Relaxed point defects in Sc3CuO6 (Ibca)

Each is one defect in a periodic cell, named by the atoms that it adds and removes. Nearby atoms may have rearranged, and its site needn't be the most stable one. Unless it was free, the lattice is the bulk crystal's, which may come from another functional.

One O vacancy (Cu12O71Sc36), relaxed in r2SCAN:
119
Lattice="0 -9.7215 0 0 0 -9.7843 14.4622 14.5823 14.6764" pbc="T T T"
O 1.068 -1.028 -8.231
Sc 2.202 -7.477 -7.38
Cu 0.178 -4.87 -7.327
O 1.017 0.988 -6.419
O 1.379 -5.874 -6.238
O 3.464 -0.929 -6.21
O 1.297 -3.099 -5.852
O 3.532 1.926 -5.919
Sc 2.518 -4.478 -4.981
Sc 2.455 0.457 -4.902
Sc 0.086 -2.334 -4.507
Sc 4.833 2.531 -4.531
O 1.307 -7.846 -3.954
O 3.609 -3.072 -4.01
O 5.791 -1.436 -3.773
O 3.484 -5.832 -3.577
O 1.393 -0.908 -3.622
O 3.803 1.051 -3.379
O 1.201 -3.768 -3.299
O 5.983 3.901 -3.337
Cu 4.685 -4.856 -2.462
Sc 2.511 -2.335 -2.498
Cu 5.223 -0.009 -2.5
Cu 0.159 -0.018 -2.447
Sc 2.477 2.37 -2.432
O 0.965 -5.936 -1.786
O 3.801 -0.993 -1.557
O 5.967 5.817 -1.573
O 3.489 -3.859 -1.341
O 1.372 0.925 -1.302
O 5.881 1.468 -1.202
O 6.364 -1.184 -1.114
O 8.133 3.704 -1.08
O 1.32 -1.939 -0.926
O 3.494 3.198 -0.785
Sc 4.844 -2.476 -0.41
Sc 2.123 -5.1 -0.331
Sc 7.324 0.293 -0.069
Sc 2.395 -0.47 -0.008
Sc 7.257 5.167 0.011
Sc 4.861 2.256 0.272
Sc 9.678 7.261 0.358
O 1.335 -6.589 0.824
O 3.616 -1.787 0.951
O 6.139 3.678 1.05
O 5.921 -3.357 1.143
O 8.174 -1.157 1.06
O 8.568 1.52 1.135
O 3.457 0.998 1.245
O 10.689 3.375 1.195
O 1.371 -3.918 1.258
O 5.978 0.948 1.519
O 8.556 5.836 1.523
O 10.716 8.709 1.568
Sc 2.43 -2.45 2.414
Cu 4.666 0.003 2.397
Cu 9.267 0.006 2.442
Sc 7.245 2.46 2.443
Cu 10.035 4.832 2.449
Cu 5.324 4.888 2.383
Sc 7.312 7.266 2.428
Sc 11.965 7.334 2.533
Sc 12.069 12.076 2.484
O 3.824 -3.891 3.243
O 5.965 -0.954 3.255
O 8.555 3.83 3.337
O 10.719 10.712 3.351
O 5.886 3.454 3.72
O 8.659 8.294 3.697
O 8.123 1.179 3.783
O 11.155 3.69 3.788
O 10.618 6.287 3.758
O 13.261 11.34 3.897
O 6.532 6.244 4.003
O 12.815 8.343 4.067
Sc 4.841 -2.377 4.411
Sc 9.667 2.424 4.526
Sc 7.221 -0.313 4.864
Sc 7.292 4.576 4.853
Sc 12.018 5.152 4.938
Sc 12.041 10.019 4.889
Sc 9.621 7.285 5.252
Sc 14.428 12.109 5.338
O 6.359 1.207 5.925
O 10.759 1.576 6.047
O 8.627 3.37 6.033
O 10.993 8.614 6.033
O 12.932 3.709 6.059
O 8.211 5.955 6.054
O 13.464 6.315 6.06
O 8.401 -1.088 6.357
O 10.759 5.898 6.433
O 13.336 10.682 6.521
Cu 9.812 9.777 7.065
Sc 7.212 -2.444 7.277
Sc 7.312 2.423 7.309
Cu 14.052 4.83 7.345
Sc 12.014 7.312 7.317
Sc 12.017 2.418 7.425
Cu 9.296 4.881 7.358
O 8.587 1.039 8.208
O 13.348 8.758 8.237
O 10.731 3.876 8.28
O 8.578 6.362 8.632
O 12.934 6.04 8.705
O 10.814 8.101 8.733
O 13.449 13.121 8.673
O 11.27 11.042 8.972
Sc 14.438 7.33 9.396
Sc 9.667 2.448 9.456
Sc 12.03 4.55 9.784
Sc 11.976 9.388 9.791
O 11.154 5.996 10.932
O 13.195 10.774 10.868
O 13.346 8.172 10.985
O 13.339 3.85 11.367
Cu 14.352 9.613 11.721
O 13.317 5.78 13.112
Sc 14.425 7.194 14.26
